Relaxed surfaces of BeSi3Pt6Ir2 (R3m)

Miller indices refer to the conventional cell with roughly a = 4.0 Å, c = 38.9 Å. A slab's termination, or an adsorbate's site, needn't be the most stable one. Unless it was free, the lattice is the bulk crystal's, which may come from another functional.

A (0001) slab (1 Be, 2 Ir, 6 Pt and 3 Si atoms), relaxed in r2SCAN with the first 6 atoms held:
12
Lattice="3.9833 0 0 -1.9917 3.4497 0 0 0 25.5695" pbc="T T F"
Ir 0 2.3 10.416
Si 1.992 1.15 11.243
Pt 0 0 12.046
Ir 1.992 1.15 13.678
Si 0 0 14.486
Pt 0 2.3 15.316
Pt 0 0 7.288
Si 0 2.3 7.969
Pt 1.992 1.15 8.8
Pt 0 0 16.909
Be 0 2.3 17.678
Pt 1.992 1.15 18.365

A (0001) slab (1 Be, 2 Ir, 6 Pt and 3 Si atoms), relaxed in r2SCAN with the first 6 atoms held:
12
Lattice="3.9833 0 0 -1.9917 3.4497 0 0 0 25.5653" pbc="T T F"
Pt 0 2.3 10.249
Si 1.992 1.15 11.074
Pt 0 0 11.882
Ir 1.992 1.15 13.505
Si 0 0 14.332
Pt 0 2.3 15.135
Pt 0 0 7.218
Be 0 2.3 7.871
Pt 1.992 1.15 8.664
Ir 0 0 16.762
Si 0 2.3 17.585
Pt 1.992 1.15 18.294

A (10-14) slab (4 Be, 8 Ir, 24 Pt and 12 Si atoms), relaxed in r2SCAN with the first 24 atoms held:
48
Lattice="3.9833 0 0 0 13.6385 0 0 0 25.7221" pbc="T T F"
Pt 0 2.206 10.448
Ir 1.992 5.659 10.433
Ir 0 9.118 10.415
Pt 1.992 12.549 10.408
Si 0 6.826 11.236
Si 1.992 10.266 11.225
Be 0 13.634 11.24
Si 1.992 3.371 11.253
Pt 1.992 7.969 12.048
Pt 0 11.436 12.028
Pt 1.992 1.097 12.067
Pt 0 4.519 12.063
Pt 0 0.074 13.655
Pt 1.992 3.37 13.696
Ir 0 6.823 13.68
Ir 1.992 10.282 13.663
Be 1.992 1.159 14.488
Si 0 4.534 14.5
Si 1.992 7.989 14.484
Si 0 11.43 14.473
Pt 0 2.261 15.315
Pt 1.992 5.682 15.31
Pt 0 9.133 15.296
Pt 1.992 12.599 15.275
Pt 1.992 1.058 7.265
Ir 0 4.508 7.279
Ir 1.992 7.944 7.262
Pt 0 11.39 7.287
Si 0 2.212 7.916
Si 1.992 5.658 7.942
Si 0 9.089 7.942
Be 1.992 12.499 8.051
Pt 1.992 3.355 8.827
Pt 0 6.804 8.836
Pt 1.992 10.267 8.8
Pt 0 13.594 8.837
Pt 1.992 1.228 16.875
Pt 0 4.538 16.944
Ir 1.992 7.984 16.926
Ir 0 11.449 16.904
Be 0 2.301 17.678
Si 0 9.152 17.741
Si 1.992 12.596 17.738
Si 1.992 5.713 17.809
Pt 0 0.116 18.442
Pt 1.992 3.415 18.442
Pt 1.992 10.298 18.444
Pt 0 6.857 18.48

A (11-20) slab (6 Be, 12 Ir, 36 Pt and 18 Si atoms), relaxed in r2SCAN:
72
Lattice="6.8993 0 0 2.2998 12.8395 0 0 0 24.2783" pbc="T T F"
Si 2.295 3.218 7.099
Si 4.573 6.455 7.147
Pt 2.316 0.786 7.245
Pt 6.922 2.364 7.176
Pt 4.571 4.016 7.152
Ir 2.285 5.636 7.202
Pt 6.891 7.226 7.175
Ir 4.573 8.873 7.217
Si 6.863 9.649 7.201
Pt 2.284 10.452 7.212
Pt 6.864 12.062 7.258
Be 9.193 12.827 7.334
Si 5.746 3.183 9.091
Ir 5.76 5.593 9.143
Si 1.15 6.421 9.145
Be 3.452 0 9.202
Pt 5.74 0.769 9.188
Pt 3.455 2.356 9.155
Pt 1.163 3.982 9.151
Pt 3.46 7.216 9.181
Ir 8.057 8.844 9.176
Si 3.453 9.655 9.169
Pt 5.746 10.486 9.208
Pt 3.467 12.086 9.202
Be 0.007 0.005 11.141
Pt 6.906 2.364 11.129
Si 2.309 3.174 11.138
Pt 4.612 3.965 11.132
Ir 2.304 5.594 11.15
Si 4.614 6.402 11.138
Pt 6.913 7.209 11.145
Pt 2.313 0.768 11.173
Ir 4.609 8.842 11.153
Si 6.91 9.647 11.155
Pt 2.306 10.487 11.15
Pt 6.903 12.082 11.169
Be 3.457 0.005 13.137
Pt 5.763 0.768 13.105
Pt 3.456 2.364 13.149
Si 5.759 3.174 13.141
Pt 1.163 3.965 13.146
Ir 5.754 5.594 13.129
Si 1.164 6.402 13.14
Pt 3.463 7.209 13.133
Ir 8.059 8.842 13.125
Si 3.461 9.647 13.124
Pt 5.755 10.487 13.128
Pt 3.454 12.082 13.11
Be 0.002 0 15.076
Pt 2.29 0.769 15.09
Pt 6.905 2.356 15.124
Pt 4.613 3.982 15.127
Ir 2.31 5.593 15.135
Si 4.6 6.421 15.134
Pt 6.91 7.216 15.098
Ir 4.607 8.844 15.102
Si 6.903 9.655 15.11
Pt 2.296 10.486 15.071
Pt 6.917 12.086 15.076
Si 2.296 3.183 15.187
Be 5.743 12.827 16.944
Pt 5.766 0.786 17.033
Pt 3.414 12.062 17.02
Pt 3.472 2.364 17.103
Pt 1.121 4.016 17.126
Ir 5.734 5.636 17.077
Si 8.023 6.455 17.131
Pt 3.441 7.226 17.103
Ir 8.023 8.873 17.061
Si 3.414 9.649 17.077
Pt 5.733 10.452 17.066
Si 5.745 3.218 17.179

A (1 0 -1 16) slab (6 Be, 12 Ir, 36 Pt and 18 Si atoms), relaxed in r2SCAN with the first 24 atoms held:
72
Lattice="3.9833 0 0 0 22.4354 0 0 0 24.2987" pbc="T T F"
Ir 0 1.104 11.135
Si 1.992 2.509 11.131
Pt 0 3.927 11.108
Pt 0 6.725 11.117
Be 1.992 8.092 11.168
Pt 0 9.469 11.204
Pt 0 12.265 11.216
Si 1.992 13.68 11.198
Pt 0 15.086 11.193
Ir 0 17.9 11.178
Si 1.992 19.317 11.158
Pt 0 20.719 11.158
Pt 1.992 1.113 13.132
Ir 1.992 3.933 13.11
Si 0 5.338 13.106
Pt 1.992 6.756 13.083
Pt 1.992 9.554 13.091
Be 0 10.921 13.142
Si 0 22.145 13.133
Pt 1.992 12.298 13.178
Pt 1.992 15.094 13.19
Si 0 16.509 13.172
Pt 1.992 17.914 13.167
Ir 1.992 20.729 13.152
Pt 0 6.599 7.233
Si 1.992 7.985 7.234
Pt 0 9.402 7.231
Si 1.992 13.605 7.217
Pt 0 15.035 7.232
Ir 0 17.846 7.249
Si 1.992 19.244 7.192
Pt 0 20.659 7.21
Pt 0 1.141 7.255
Be 1.992 2.54 7.327
Pt 0 3.904 7.307
Ir 0 12.218 7.285
Si 0 22.104 9.149
Pt 1.992 1.101 9.158
Pt 1.992 3.927 9.188
Be 0 5.311 9.182
Pt 1.992 6.65 9.24
Pt 1.992 9.436 9.236
Si 0 10.832 9.202
Pt 1.992 12.245 9.247
Ir 1.992 15.068 9.208
Si 0 16.47 9.183
Pt 1.992 17.888 9.211
Ir 1.992 20.717 9.17
Pt 0 9.561 15.015
Ir 0 1.135 15.118
Si 1.992 2.536 15.109
Pt 0 3.943 15.079
Ir 0 6.753 15.083
Si 1.992 8.142 15.082
Pt 0 12.347 15.06
Be 1.992 13.682 15.117
Pt 0 15.084 15.106
Pt 0 17.924 15.143
Pt 0 20.744 15.147
Si 1.992 19.352 15.173
Ir 1.992 3.923 17.046
Ir 1.992 9.531 16.995
Si 0 10.913 17.037
Pt 1.992 12.358 17.033
Pt 1.992 15.075 16.978
Be 0 16.463 16.97
Pt 1.992 17.852 17.039
Pt 1.992 1.17 17.122
Si 0 5.321 17.084
Pt 1.992 6.738 17.066
Pt 1.992 20.817 17.11
Si 0 22.215 17.138

A (10-17) slab (4 Be, 8 Ir, 24 Pt and 12 Si atoms), relaxed in r2SCAN with the first 18 atoms held:
48
Lattice="3.9833 0 0 -1.9917 15.154 0 0 0 26.4258" pbc="T T F"
Pt 1.992 14.571 11.235
Si 1.992 10.025 11.371
Ir 1.992 5.355 11.584
Pt 0 11.339 11.904
Si 0 6.666 12.119
Pt 0 1.986 12.339
Pt 1.992 7.958 12.667
Si 1.992 3.295 12.875
Pt 0 13.911 13.006
Pt 0 4.591 13.42
Be 1.992 15.15 13.586
Ir 1.992 10.562 13.748
Pt 1.992 1.249 14.158
Si 0 11.857 14.293
Ir 0 7.188 14.506
Pt 1.992 13.171 14.827
Si 1.992 8.499 15.042
Pt 1.992 3.818 15.262
Pt 0 10.338 7.36
Be 1.991 11.528 7.924
Ir 1.992 6.906 8.017
Si 0 8.175 8.422
Pt 0 12.848 8.43
Ir 0.001 3.558 8.748
Pt 1.992 9.492 9.03
Si 1.992 4.814 9.164
Pt 1.992 0.176 9.381
Pt 0 6.127 9.786
Si 0 1.45 9.868
Pt 1.992 12.094 10.145
Pt 1.992 2.736 10.506
Be 0 13.375 10.691
Ir 0 8.727 10.839
Pt 0 9.793 15.584
Si 0 5.131 15.813
Pt 0 0.605 15.926
Pt 1.992 6.413 16.341
Be 1.992 1.786 16.477
Ir -0.001 12.388 16.658
Pt 0 3.081 17.028
Si 1.991 13.697 17.228
Ir 1.991 9.031 17.406
Pt 0 14.961 17.677
Si 0 10.323 17.985
Pt 0 5.644 18.178
Pt 1.991 11.605 18.409
Si 1.992 6.978 18.728
Pt 0 8.221 19.152

A (11-23) slab (6 Be, 12 Ir, 36 Pt and 18 Si atoms), relaxed in r2SCAN with the first 27 atoms held:
72
Lattice="6.8993 0 0 -1.1499 12.9931 0 0 0 26.0152" pbc="T T F"
Pt 3.45 11.646 10.983
Be 5.749 12.378 11.096
Pt 2.3 0.134 11.213
Pt 0 1.705 11.456
Si 2.3 2.52 11.583
Pt 4.6 3.319 11.707
Ir 2.3 4.923 11.955
Si 4.6 5.74 12.082
Pt 0 6.533 12.205
Ir 4.6 8.147 12.455
Si 0 8.944 12.579
Pt 2.3 9.765 12.706
Pt 0 11.34 12.951
Be 2.3 12.072 13.064
Pt 4.6 12.822 13.181
Pt 3.45 1.4 13.424
Si 5.749 2.215 13.551
Pt 1.15 3.014 13.675
Ir 5.749 4.618 13.923
Si 1.15 5.435 14.05
Pt 3.45 6.228 14.173
Ir 1.15 7.841 14.424
Si 3.45 8.639 14.547
Pt 5.749 9.46 14.675
Pt 3.45 11.035 14.919
Be 5.749 11.767 15.033
Pt 1.15 12.517 15.149
Pt 2.333 0.877 7.405
Pt 0.003 2.52 7.524
Be 0.248 0.313 7.593
Si 2.323 3.255 7.626
Pt 4.588 3.986 7.766
Ir 2.291 5.594 8.083
Si 4.58 6.377 8.144
Pt -0.002 7.122 8.279
Ir 4.561 8.74 8.554
Si -0.06 9.485 8.654
Pt 2.272 10.276 8.776
Pt -0.006 11.848 8.984
Be 2.235 12.616 9.147
Pt 5.675 0.427 9.23
Pt 3.465 2.027 9.523
Si 5.737 2.837 9.587
Pt 1.161 3.64 9.765
Ir 5.753 5.226 9.993
Si 1.145 6.053 10.128
Pt 3.462 6.836 10.269
Ir 1.155 8.445 10.505
Si 3.455 9.249 10.617
Pt 5.747 10.071 10.755
Pt -0.006 1.093 15.397
Si 2.285 1.902 15.555
Pt 4.599 2.705 15.63
Ir 2.293 4.3 15.885
Si 4.586 5.116 16.009
Pt -0.003 5.917 16.11
Ir 4.591 7.514 16.348
Si 0.012 8.338 16.495
Pt 2.262 9.172 16.602
Pt -0.015 10.769 16.868
Be 2.332 11.526 16.956
Pt 4.609 12.277 17.14
Pt 3.466 0.849 17.367
Si 5.753 1.647 17.539
Pt 1.128 2.432 17.619
Ir 5.726 4.04 17.809
Si 1.109 4.829 17.992
Pt 3.428 5.584 18.084
Ir 1.089 7.209 18.322
Si 3.35 7.957 18.416
Pt 5.719 8.706 18.479
Pt 3.521 10.325 18.627

A (1 0 -1 10) slab (4 Be, 8 Ir, 24 Pt and 12 Si atoms), relaxed in r2SCAN with the first 20 atoms held:
48
Lattice="3.9833 0 0 0 17.2359 0 0 0 24.0123" pbc="T T F"
Si 0 2.6 10.048
Si 1.992 11.158 10.102
Pt 1.992 3.986 10.35
Pt 0 12.527 10.419
Pt 1.992 6.708 11
Ir 0 15.27 11.049
Be 0 8.027 11.362
Si 1.992 16.653 11.355
Pt 0 0.783 11.675
Pt 1.992 9.359 11.713
Ir 0 3.533 12.299
Pt 1.992 12.077 12.365
Si 1.992 4.901 12.617
Si 0 13.459 12.672
Pt 0 6.287 12.92
Pt 1.992 14.828 12.989
Ir 1.992 0.336 13.619
Pt 0 9.009 13.57
Si 0 1.719 13.924
Be 1.992 10.328 13.932
Pt 1.992 7.541 7.302
Ir 0 16.196 7.261
Si 1.992 0.264 7.511
Si 0 8.827 7.54
Pt 0 1.672 7.844
Pt 1.992 10.257 7.86
Pt 0 4.409 8.485
Ir 1.992 12.943 8.527
Si 0 14.318 8.726
Be 1.992 5.779 8.811
Pt 1.992 15.686 9.136
Pt 0 7.027 9.16
Ir 1.992 1.237 9.748
Pt 0 9.778 9.801
Pt 1.992 3.089 14.211
Pt 0 11.654 14.241
Ir 1.992 5.856 14.848
Pt 0 14.43 14.911
Si 0 7.203 15.218
Si 1.992 15.804 15.32
Pt 1.992 8.579 15.5
Pt 0 17.153 15.57
Ir 0 2.586 16.109
Pt 1.992 11.183 16.05
Be 0 12.573 16.345
Si 1.992 3.97 16.463
Pt 0 5.285 16.685
Pt 1.992 13.838 16.681
